Relaxed crystal structures

HfZr2 (P6/mmm), relaxed in r2SCAN:
{"group": "P6/mmm", "cell": {"a": 5.009, "c": 3.127}, "sites": [["Hf", "1a", 0, 0, 0], ["Zr", "2d", "1/3", "2/3", 0.5]]}

Hf2Zr (P6/mmm), relaxed in r2SCAN:
{"group": "P6/mmm", "cell": {"a": 5.004, "c": 3.12}, "sites": [["Zr", "1a", 0, 0, 0], ["Hf", "2d", "1/3", "2/3", 0.5]]}

Hf2Zr (Pmmm), relaxed in r2SCAN:
{"group": "Pmmm", "cell": {"a": 5, "b": 8.634, "c": 3.107}, "sites": [["Hf", "1a", 0, 0, 0], ["Hf", "1f", 0.5, 0.5, 0], ["Zr", "2n", 0, 0.3341, 0.5], ["Hf", "2p", 0.5, 0.1673, 0.5]]}

Hf2Zr (Immm), relaxed in r2SCAN:
{"group": "Immm", "cell": {"a": 4.998, "b": 8.636, "c": 6.214}, "sites": [["Hf", "4i", 0, 0, 0.2477], ["Zr", "4g", 0, 0.3337, 0], ["Hf", "4h", 0, 0.3335, 0.5]]}

Zr3Ni (Pm-3n), relaxed in r2SCAN:
{"group": "Pm-3n", "cell": {"a": 5.383}, "sites": [["Ni", "2a", 0, 0, 0], ["Zr", "6c", 0.25, 0, 0.5]]}

HfZr5 (Pmmm), relaxed in r2SCAN:
{"group": "Pmmm", "cell": {"a": 5.024, "b": 8.699, "c": 3.141}, "sites": [["Hf", "1a", 0, 0, 0], ["Zr", "1f", 0.5, 0.5, 0], ["Zr", "2n", 0, 0.332, 0.5], ["Zr", "2p", 0.5, 0.165, 0.5]]}

HfZr (Pmmm), relaxed in r2SCAN:
{"group": "Pmmm", "cell": {"a": 5.018, "b": 8.654, "c": 3.123}, "sites": [["Hf", "1a", 0, 0, 0], ["Zr", "1f", 0.5, 0.5, 0], ["Hf", "2n", 0, 0.3311, 0.5], ["Zr", "2p", 0.5, 0.1644, 0.5]]}

Hf2Zr (Pmma), relaxed in r2SCAN:
{"group": "Pmma", "cell": {"a": 4.996, "b": 3.106, "c": 8.641}, "sites": [["Hf", "2e", 0.25, 0, 0.257], ["Hf", "2f", 0.25, 0.5, 0.585], ["Zr", "2f", 0.25, 0.5, 0.9182]]}
